Relaxed structures: Pm-3m Ti3AlN(110) on P6/mmm NdGa2(10-11)

2 cells of Ti3AlN(110) on 2 of NdGa2(10-11), with [001] along [1-210]; the film is strained by +3.0% and −2.9% in the plane and +0.1% along its normal. The learned potential PET-MAD placed the film on the substrate, for up to three pairs of terminations. DFT then relaxed up to 6 Å on each side of the interface, with the rest of the substrate held and the rest of the film rigid, and the same atoms of each slab alone.

The interface (8 Al, 20 Ga, 8 N, 10 Nd and 24 Ti atoms), relaxed in r2SCAN+rVV10:
70
Lattice="4.232 0 0 0 11.2889 0 0 0 38.4" pbc="T T F"
Ga 2.11 3.839 7.127
Ga 4.226 9.483 7.127
Nd 4.227 1.673 7.348
Nd 2.111 7.317 7.348
Ga 4.226 4.878 7.856
Ga 2.11 10.523 7.856
Ga 2.111 1.019 9.647
Ga 4.226 6.664 9.647
Nd 2.122 4.206 10.329
Nd 0.006 9.851 10.329
Ga 4.226 1.763 10.685
Ga 2.111 7.407 10.685
Ga 0 3.31 12.63
Ga 2.116 8.955 12.63
Nd 2.116 0.885 13.095
Nd 0 6.529 13.095
Ga 2.116 4.104 13.559
Ga 0 9.748 13.559
Ga 0 0.037 15.427
Ga 2.12 5.68 15.425
Nd 4.181 3.263 15.93
Nd 2.171 8.907 15.928
Ga 2.106 0.853 16.32
Ga 0.015 6.5 16.314
Ga 1.965 2.419 18.208
Ga 0.156 8.058 18.205
Nd 4.07 0.013 18.698
Nd 2.288 5.658 18.69
Ga 4.026 3.26 19.37
Ga 2.325 8.907 19.352
Ti 1.601 1.976 20.848
Ti 0.537 7.622 20.847
Ti 0.905 4.815 21.264
Ti 1.249 10.456 21.265
Al 3.328 0.393 22.401
N 1.217 3.173 22.39
Al 3.059 6.036 22.408
N 0.937 8.815 22.39
Ti 3.327 3.246 22.545
Ti 3.058 8.891 22.548
Ti 1.209 1.635 23.76
Ti 0.947 7.279 23.761
Ti 1.069 4.445 24.008
Ti 1.088 10.089 24.008
N 1.124 0.373 25.319
Al 3.207 3.144 25.336
N 1.033 6.018 25.32
Al 3.181 8.789 25.337
Ti 3.242 0.287 25.391
Ti 3.148 5.931 25.392
Ti 1.077 1.799 26.783
Ti 1.078 4.613 26.784
Ti 1.077 7.444 26.783
Ti 1.078 10.257 26.784
Ti 3.19 3.201 28.14
Ti 3.19 8.845 28.14
Al 3.193 0.382 28.257
N 1.077 3.206 28.253
Al 3.193 6.026 28.257
N 1.077 8.85 28.253
Ti 1.075 1.828 29.763
Ti 1.074 4.574 29.771
Ti 1.075 7.473 29.763
Ti 1.074 10.218 29.771
Al 3.192 3.203 30.936
Al 3.192 8.847 30.936
N 1.093 0.382 31.092
N 1.093 6.026 31.092
Ti 3.186 0.381 31.209
Ti 3.186 6.026 31.209

The strained slab of Pm-3m Ti3AlN(110) alone (8 Al, 8 N and 24 Ti atoms), relaxed in r2SCAN+rVV10:
40
Lattice="4.232 0 0 0 11.2889 0 0 0 24" pbc="T T F"
Ti 1.093 1.809 6.902
Ti 1.093 4.522 6.909
Ti 1.093 7.454 6.902
Ti 1.093 10.166 6.909
Al 3.21 0.34 8.208
Al 3.21 5.984 8.208
N 1.094 3.162 8.303
N 1.094 8.806 8.303
Ti 3.21 3.161 8.441
Ti 3.21 8.805 8.441
Ti 1.095 1.74 9.753
Ti 1.095 4.574 9.761
Ti 1.095 7.384 9.753
Ti 1.095 10.218 9.761
N 1.095 0.34 11.213
Ti 3.212 0.337 11.215
Al 3.211 3.16 11.203
N 1.095 5.984 11.213
Ti 3.212 5.981 11.215
Al 3.211 8.805 11.203
Ti 1.095 1.756 12.658
Ti 1.095 4.569 12.659
Ti 1.095 7.4 12.658
Ti 1.095 10.214 12.659
Ti 3.207 3.157 14.016
Ti 3.207 8.802 14.016
Al 3.21 0.338 14.133
N 1.094 3.162 14.129
Al 3.21 5.983 14.133
N 1.094 8.807 14.129
Ti 1.092 1.785 15.638
Ti 1.091 4.53 15.647
Ti 1.092 7.429 15.638
Ti 1.091 10.175 15.647
Al 3.209 3.159 16.811
Al 3.209 8.803 16.811
N 1.11 0.338 16.968
N 1.11 5.983 16.968
Ti 3.203 0.338 17.084
Ti 3.203 5.982 17.084

The interface (8 Al, 20 Ga, 8 N, 10 Nd and 24 Ti atoms), relaxed in r2SCAN+rVV10:
70
Lattice="4.232 0 0 0 11.2889 0 0 0 38.4" pbc="T T F"
Ga 2.11 3.839 7.023
Ga 4.226 9.483 7.023
Nd 4.227 1.673 7.244
Nd 2.111 7.317 7.244
Ga 4.226 4.878 7.753
Ga 2.11 10.523 7.753
Ga 2.111 1.019 9.543
Ga 4.226 6.664 9.543
Nd 2.122 4.206 10.225
Nd 0.006 9.851 10.225
Ga 4.226 1.763 10.582
Ga 2.111 7.407 10.582
Ga 0 3.31 12.527
Ga 2.116 8.955 12.527
Nd 2.116 0.885 12.991
Nd 0 6.529 12.991
Ga 2.116 4.104 13.456
Ga 0 9.748 13.456
Ga 2.116 5.835 15.177
Ga 0 11.261 15.471
Nd 4.232 3.079 15.552
Nd 2.116 8.881 15.729
Ga 0 6.286 16.363
Ga 2.116 0.887 16.453
Ga 0 8.286 17.881
Ga 0 4.17 18.169
Ga 2.116 2.647 18.559
Nd 2.117 6.019 18.772
Nd 0 0.308 18.97
Ga 2.117 9.148 19.019
Ti 0 3.277 20.481
Ti 0.001 8.641 20.488
N 0 1.558 21.387
Ti 2.116 1.579 21.529
N 0.001 7.138 21.613
Al 2.117 10.034 21.582
Al 2.117 4.354 21.78
Ti 2.117 7.224 21.804
Ti 0.001 0.065 22.789
Ti 0.001 5.685 22.934
Ti 0 2.859 23.157
Ti 0 8.511 23.246
Al 2.117 1.568 24.436
N 0.001 10.148 24.445
N 0.001 4.446 24.49
Al 2.117 7.228 24.537
Ti 2.117 10.007 24.548
Ti 2.117 4.385 24.587
Ti 0.002 0.256 25.943
Ti 0.002 5.9 25.943
Ti 4.231 3.078 25.95
Ti 4.231 8.722 25.95
Ti 2.115 1.594 27.323
Ti 2.115 7.238 27.323
N 0.001 1.648 27.413
Al 2.115 4.412 27.382
N 0.001 7.292 27.413
Al 2.115 10.057 27.382
Ti 4.231 0.05 28.707
Ti 4.231 5.695 28.707
Ti 4.231 2.865 29.035
Ti 4.231 8.509 29.035
Al 2.116 1.451 30.115
Al 2.116 7.096 30.115
Ti 2.113 4.311 30.225
Ti 2.113 9.956 30.225
N 4.229 4.376 30.394
N 4.229 10.021 30.394
Ti 0 0.358 31.319
Ti 0 6.003 31.319

The strained slab of Pm-3m Ti3AlN(110) alone (8 Al, 8 N and 24 Ti atoms), relaxed in r2SCAN+rVV10:
40
Lattice="4.232 0 0 0 11.2889 0 0 0 24" pbc="T T F"
Ti 0.005 3.137 6.587
Ti 0.005 8.781 6.587
N 0.005 1.526 7.521
N 0.005 7.17 7.521
Ti 2.121 1.495 7.753
Al 2.121 4.26 7.802
Ti 2.121 7.14 7.753
Al 2.121 9.905 7.802
Ti 0.005 0.052 8.91
Ti 0.005 5.696 8.91
Ti 0.005 2.864 9.233
Ti 0.005 8.509 9.233
Al 2.121 1.581 10.534
N 0.005 4.471 10.524
Al 2.121 7.226 10.534
N 0.005 10.115 10.524
Ti 2.121 4.402 10.63
Ti 2.121 10.046 10.63
Ti 0.006 0.258 11.999
Ti 0.003 3.08 12.006
Ti 0.006 5.902 11.999
Ti 0.003 8.725 12.006
Ti 2.119 1.596 13.379
Al 2.12 4.415 13.438
Ti 2.119 7.241 13.379
Al 2.12 10.059 13.438
N 0.006 1.65 13.469
N 0.006 7.295 13.469
Ti 0.004 0.053 14.763
Ti 0.004 5.697 14.763
Ti 0.003 2.867 15.091
Ti 0.003 8.511 15.091
Al 2.121 1.454 16.171
Al 2.121 7.098 16.171
Ti 2.118 4.314 16.282
Ti 2.118 9.958 16.282
N 0.002 4.378 16.45
N 0.002 10.023 16.45
Ti 0.005 0.361 17.375
Ti 0.005 6.005 17.375

The interface (8 Al, 20 Ga, 8 N, 10 Nd and 24 Ti atoms), relaxed in r2SCAN+rVV10:
70
Lattice="4.232 0 0 0 11.2889 0 0 0 38.4" pbc="T T F"
Ga 2.11 3.839 7.171
Ga 4.226 9.483 7.171
Nd 4.227 1.673 7.392
Nd 2.111 7.317 7.392
Ga 4.226 4.878 7.9
Ga 2.11 10.523 7.9
Ga 2.111 1.019 9.69
Ga 4.226 6.664 9.69
Nd 2.122 4.206 10.373
Nd 0.006 9.851 10.373
Ga 4.226 1.763 10.729
Ga 2.111 7.407 10.729
Ga 0 3.31 12.674
Ga 2.116 8.955 12.674
Nd 2.116 0.885 13.139
Nd 0 6.529 13.139
Ga 2.116 4.104 13.603
Ga 0 9.748 13.603
Ga 0.046 0.05 15.466
Ga 2.068 5.656 15.492
Nd 2.065 8.878 15.931
Nd 0.062 3.24 16.003
Ga 4.164 6.524 16.316
Ga 2.174 0.832 16.386
Ga 2.297 2.472 18.231
Ga 4.146 8.072 18.216
Nd 0.264 0.037 18.84
Nd 1.678 5.727 18.85
Ga 2.119 9.019 19.048
Ga 0.19 3.146 19.422
N 0.627 1.567 20.888
Ti 2.695 1.68 20.952
N 1.099 7.169 20.975
Ti 3.29 7.312 20.951
Al 3.091 4.495 21.21
Al 2.901 10.155 21.175
Ti 0.83 3.067 22.335
Ti 0.941 8.704 22.31
Ti 0.748 0.258 22.467
Ti 1.007 5.867 22.49
N 0.842 10.025 23.849
Al 2.929 1.552 23.863
N 0.917 4.372 23.881
Al 3.059 7.195 23.872
Ti 2.96 10.009 23.927
Ti 3.031 4.362 23.958
Ti 0.857 2.879 25.271
Ti 0.908 8.531 25.262
Ti 0.85 0.06 25.384
Ti 0.912 5.707 25.397
N 0.88 1.54 26.783
Ti 2.995 1.536 26.777
Al 2.995 4.36 26.772
N 0.88 7.184 26.783
Ti 2.995 7.181 26.777
Al 2.995 10.005 26.772
Ti 0.878 0.136 28.229
Ti 0.877 2.949 28.228
Ti 0.878 5.78 28.229
Ti 0.877 8.594 28.228
N 0.874 4.367 29.647
Ti 2.99 4.361 29.64
N 0.874 10.011 29.647
Ti 2.99 10.005 29.64
Al 2.99 1.54 29.782
Al 2.99 7.184 29.782
Ti 0.87 0.073 31.083
Ti 0.876 3.008 31.076
Ti 0.87 5.718 31.083
Ti 0.876 8.652 31.076

The strained slab of Pm-3m Ti3AlN(110) alone (8 Al, 8 N and 24 Ti atoms), relaxed in r2SCAN+rVV10:
40
Lattice="4.232 0 0 0 11.2889 0 0 0 24" pbc="T T F"
Ti 2.989 1.558 6.9
Ti 2.995 7.203 6.9
N 0.932 1.557 7.015
N 0.916 7.202 7.014
Al 3.007 4.38 7.167
Al 3.007 10.024 7.168
Ti 0.882 0.114 8.366
Ti 0.882 3.003 8.363
Ti 0.886 5.758 8.365
Ti 0.886 8.648 8.362
Al 3.011 1.556 9.846
Al 3.01 7.2 9.846
N 0.89 4.379 9.864
N 0.89 10.023 9.864
Ti 3.006 4.376 9.975
Ti 3.007 10.021 9.976
Ti 0.893 0.137 11.34
Ti 0.892 2.967 11.332
Ti 0.893 5.782 11.34
Ti 0.893 8.611 11.333
N 0.895 1.558 12.785
Ti 3.01 1.555 12.78
Al 3.011 4.379 12.774
N 0.895 7.203 12.785
Ti 3.01 7.199 12.78
Al 3.011 10.023 12.774
Ti 0.893 0.154 14.231
Ti 0.892 2.968 14.23
Ti 0.893 5.799 14.231
Ti 0.892 8.612 14.23
N 0.889 4.385 15.65
Ti 3.005 4.379 15.642
N 0.889 10.03 15.65
Ti 3.005 10.024 15.642
Al 3.005 1.558 15.784
Al 3.005 7.203 15.784
Ti 0.885 0.092 17.086
Ti 0.891 3.026 17.078
Ti 0.885 5.736 17.086
Ti 0.891 8.671 17.078
